Relaxed structures: BiAl0.75Sc0.25O3/LaAlO3 on Sr0.5Pb0.5Ti0.75Ge0.25O3(001)

Each layer is strained to the substrate's lattice, and an alloy is one ordered cell. In a superlattice, the layers' middles were held while the interfaces relaxed.

Bulk BiAl0.75Sc0.25O3, strained in its (001) plane, started from a⁻a⁻c⁺ tilts (BiAl0.75Sc0.25O3), relaxed in r2SCAN:
{"group": "P-1", "cell": {"a": 5.509, "b": 5.509, "c": 7.62, "alpha": 90.0, "beta": 90.17, "gamma": 90.0}, "sites": [["Al", "1a", 0, 0, 0], ["Al", "1b", 0, 0, 0.5], ["Al", "1e", 0.5, 0.5, 0], ["Bi", "2i", 0.0036, 0.5534, 0.7481], ["Bi", "2i", 0.4822, 0.9678, 0.2385], ["O", "2i", 0.0756, 0.9763, 0.7547], ["O", "2i", 0.1867, 0.7126, 0.4679], ["O", "2i", 0.2231, 0.7269, 0.0425], ["O", "2i", 0.2785, 0.1954, 0.4547], ["O", "2i", 0.2824, 0.2165, 0.0403], ["O", "2i", 0.4228, 0.4872, 0.7645], ["Sc", "1h", 0.5, 0.5, 0.5]]}

Bulk BiAl0.75Sc0.25O3, strained in its (001) plane, started from a⁻a⁻c⁻ tilts (BiAl0.75Sc0.25O3), relaxed in r2SCAN:
{"group": "P-1", "cell": {"a": 5.509, "b": 5.509, "c": 7.621, "alpha": 90.01, "beta": 90.17, "gamma": 90.0}, "sites": [["Al", "1a", 0, 0, 0], ["Al", "1b", 0, 0, 0.5], ["Al", "1e", 0.5, 0.5, 0], ["Bi", "2i", 0.0037, 0.5535, 0.748], ["Bi", "2i", 0.482, 0.9679, 0.2385], ["O", "2i", 0.0756, 0.9763, 0.7547], ["O", "2i", 0.1866, 0.7126, 0.468], ["O", "2i", 0.2233, 0.727, 0.0425], ["O", "2i", 0.2785, 0.1954, 0.4546], ["O", "2i", 0.2823, 0.2166, 0.0403], ["O", "2i", 0.4228, 0.4873, 0.7645], ["Sc", "1h", 0.5, 0.5, 0.5]]}

A superlattice of the two layers (21 Al, 11 Bi, 13 La, 72 O and 3 Sc atoms), relaxed in r2SCAN:
120
Lattice="5.509 0 0 0 5.509 0 0.0619 -0.0017 45.0849" pbc="T T T"
Al 0.027 5.471 -0.002
O 4.022 1.285 0.239
O 4.168 4.1 0.197
O 2.384 2.882 1.808
Bi 2.81 5.283 1.757
O 0.379 0.108 1.881
Bi 0.018 2.389 1.949
O 3.989 1.08 3.455
O 4.491 3.914 3.599
Sc 2.77 2.748 3.81
Al 5.502 5.493 3.814
O 1.021 1.591 4.015
O 1.552 4.444 4.149
Bi 5.487 3.049 5.691
Bi 2.665 0.161 5.804
O 3.193 2.69 5.829
O 5.114 5.377 5.753
O 1.25 1.504 7.297
O 1.577 4.315 7.313
Al 0.023 -0.001 7.62
Al 2.777 2.754 7.62
O 3.977 1.192 7.928
O 4.304 4.004 7.944
O 2.357 2.824 9.415
Bi 2.881 5.331 9.438
O 0.445 0.13 9.49
Bi 0.048 2.459 9.54
O 4.008 1.076 11.085
O 4.514 3.925 11.186
Al 0.034 -0.001 11.431
Sc 2.788 2.754 11.431
O 1.063 1.582 11.675
O 1.569 4.432 11.776
Bi 0.02 3.048 13.321
Bi 2.696 0.176 13.423
O 3.22 2.683 13.446
O 5.132 5.377 13.371
O 1.261 1.51 14.917
O 1.593 4.318 14.93
Al 0.035 0 15.229
Al 2.806 2.75 15.23
O 3.99 1.189 15.535
O 4.312 4.011 15.559
O 2.38 2.813 17.01
Bi 2.916 5.316 17.044
O 0.437 0.134 17.092
Bi 0.111 2.442 17.161
O 4.005 1.032 18.753
O 4.522 3.924 18.834
Sc 2.801 2.733 19.024
Al 0.079 5.499 19.018
O 1.094 1.565 19.238
O 1.586 4.4 19.322
Bi 5.534 3.081 20.929
La 2.799 0.086 21.028
O 3.16 2.711 21.027
O 5.264 5.382 20.951
O 1.438 4.128 22.627
O 1.464 1.35 22.677
Al 0.052 0.05 22.847
Al 2.828 2.75 22.857
O 4.185 4.147 23.023
O 4.191 1.356 23.066
La 2.815 0.001 24.711
La 0.066 2.766 24.666
O 2.556 2.782 24.691
O 0.332 5.485 24.691
O 4.199 1.38 26.357
O 4.201 4.13 26.374
Al 0.068 -0.001 26.539
Al 2.818 2.757 26.541
O 1.445 1.377 26.705
O 1.445 4.134 26.726
La 2.823 0 28.393
O 5.319 0.008 28.388
O 3.072 2.747 28.389
La 0.059 2.751 28.382
O 1.439 1.376 30.065
O 1.439 4.13 30.065
Al 2.816 2.753 30.237
Al 0.062 5.507 30.237
O 4.194 1.375 30.408
O 4.194 4.13 30.408
O 0.313 -0.002 32.093
La 2.813 -0.002 32.093
La 0.065 2.753 32.093
O 2.565 2.753 32.093
O 4.194 1.375 33.777
O 4.194 4.13 33.777
Al 0.062 -0.002 33.949
Al 2.816 2.753 33.949
O 1.439 1.376 34.12
O 1.439 4.13 34.12
La 2.82 -0.002 35.805
O 5.32 -0.002 35.805
La 0.058 2.753 35.805
O 3.068 2.753 35.805
O 1.434 1.381 37.492
O 1.442 4.136 37.485
Al 0.061 0 37.66
Al 2.815 2.757 37.659
O 4.189 1.374 37.835
O 4.195 4.129 37.831
La 2.81 0.005 39.51
La 0.063 2.761 39.516
O 2.559 2.764 39.515
O 0.314 5.499 39.517
O 4.207 1.398 41.182
O 4.169 4.153 41.201
Al 5.564 0.006 41.372
Al 2.815 2.758 41.369
O 1.447 1.37 41.539
O 1.418 4.117 41.557
La 2.821 0.021 43.209
O 5.29 0.012 43.23
O 3.09 2.724 43.232
La 5.565 2.769 43.231
O 1.512 4.23 44.832
O 1.347 1.456 44.863
Al 2.779 2.733 45.069
